Relaxed structures: CdSe/Zn0.125Cd0.5625Mg0.3125Se on Zn0.125Cd0.875Se(001)

Each layer is strained to the substrate's lattice, and an alloy is one quasirandom cell.

Bulk Zn0.125Cd0.5625Mg0.3125Se, strained in its (001) plane (9 Cd, 5 Mg, 16 Se and 2 Zn atoms), relaxed in r2SCAN+rVV10:
32
Lattice="8.5659 0 0 0 8.5659 0 0 0 11.8113" pbc="T T T"
Cd 4.333 0.032 0.788
Zn 8.537 0.03 0.781
Cd 4.339 4.25 0.774
Cd 8.531 4.255 0.755
Se 2.034 0.012 2.124
Se 2.147 4.279 2.231
Se 6.55 0.071 2.271
Se 6.439 4.212 2.381
Cd 2.117 2.113 3.724
Zn 6.471 2.113 3.696
Cd 2.114 6.46 3.707
Mg 6.453 6.451 3.684
Se 4.408 2.071 5.079
Se 4.342 6.478 5.14
Se 8.453 2.14 5.17
Se 8.502 6.426 5.213
Mg 4.302 0.005 6.615
Mg 8.511 0.003 6.609
Cd 4.316 4.256 6.602
Mg 8.513 4.28 6.608
Se 2.125 0.005 7.977
Se 6.413 0.054 8.071
Se 2.08 4.282 8.05
Se 6.479 4.237 8.153
Cd 2.105 2.115 9.583
Mg 6.453 2.113 9.59
Cd 2.107 6.456 9.587
Cd 6.455 6.459 9.593
Se 4.331 2.138 11.01
Se 8.513 2.021 11.127
Se 4.286 6.427 11.089
Se 8.556 6.545 11.199

A superlattice of the two layers (38 Cd, 6 Mg, 48 Se and 4 Zn atoms), relaxed in r2SCAN:
96
Lattice="8.5659 0 0 0 8.5659 0 0 0 36.3108" pbc="T T T"
Cd 4.319 4.264 0.721
Cd 4.315 0.01 0.778
Cd 8.535 0.01 0.806
Cd 8.538 4.268 0.791
Se 2.15 0.011 2.302
Se 2.163 4.267 2.277
Se 6.417 -0.001 2.378
Se 6.408 4.28 2.352
Cd 2.145 6.415 3.838
Cd 2.146 2.147 3.869
Cd 6.419 2.148 3.912
Cd 6.418 6.415 3.91
Se 0.013 2.142 5.437
Se 4.269 2.141 5.446
Se 0.019 6.422 5.426
Se 4.26 6.422 5.435
Cd 0.004 4.286 6.988
Cd 4.274 4.285 6.993
Cd 0.004 8.561 6.989
Cd 4.275 8.561 6.994
Se 6.422 0 8.544
Se 2.139 4.282 8.548
Se 6.422 4.282 8.537
Se 2.14 0 8.554
Cd 2.145 2.145 10.105
Cd 6.415 2.144 10.102
Cd 2.145 6.421 10.101
Cd 6.414 6.42 10.097
Se 8.564 2.149 11.647
Se 8.562 6.417 11.639
Se 4.279 2.16 11.67
Se 4.279 6.408 11.663
Cd 0.005 4.287 13.204
Cd 0.008 8.562 13.179
Cd 4.269 8.563 13.194
Cd 4.269 4.287 13.256
Se 6.428 8.562 14.716
Se 2.114 4.298 14.805
Se 6.443 4.291 14.773
Se 2.132 8.553 14.751
Cd 2.104 2.12 16.313
Cd 6.454 2.119 16.281
Cd 6.454 6.452 16.301
Cd 2.101 6.45 16.363
Se 4.293 2.141 17.792
Se 4.304 6.425 17.832
Se 8.548 2.033 17.898
Se 8.532 6.542 17.94
Zn 8.532 0.026 19.339
Cd 8.526 4.269 19.328
Cd 4.333 0.02 19.357
Cd 4.336 4.263 19.352
Se 2.03 0 20.693
Se 6.55 0.067 20.842
Se 2.142 4.29 20.809
Se 6.436 4.213 20.958
Cd 2.119 2.11 22.282
Zn 6.469 2.112 22.269
Mg 6.458 6.448 22.254
Cd 2.113 6.463 22.297
Se 4.406 2.071 23.65
Se 8.459 2.138 23.736
Se 4.352 6.484 23.716
Se 8.497 6.428 23.797
Mg 4.32 0.011 25.184
Mg 8.533 0.014 25.179
Cd 4.331 4.258 25.172
Mg 8.54 4.27 25.173
Se 2.141 0.009 26.542
Se 6.428 0.06 26.633
Se 2.092 4.282 26.62
Se 6.5 4.23 26.714
Cd 6.454 6.458 28.148
Cd 2.106 2.116 28.154
Mg 6.452 2.113 28.154
Cd 2.107 6.459 28.154
Se 4.337 2.138 29.575
Se 8.507 2.022 29.691
Se 4.29 6.426 29.653
Se 8.552 6.544 29.763
Cd 8.523 4.256 31.136
Cd 4.336 0.03 31.166
Zn 8.535 0.03 31.154
Cd 4.338 4.25 31.153
Se 2.036 0.014 32.502
Se 2.143 4.276 32.607
Se 6.549 0.067 32.659
Se 6.435 4.215 32.767
Cd 2.122 2.112 34.107
Zn 6.46 2.113 34.081
Mg 6.451 6.449 34.073
Cd 2.117 6.461 34.081
Se 4.408 2.109 35.473
Se 8.453 2.133 35.536
Se 4.339 6.446 35.522
Se 8.51 6.429 35.582
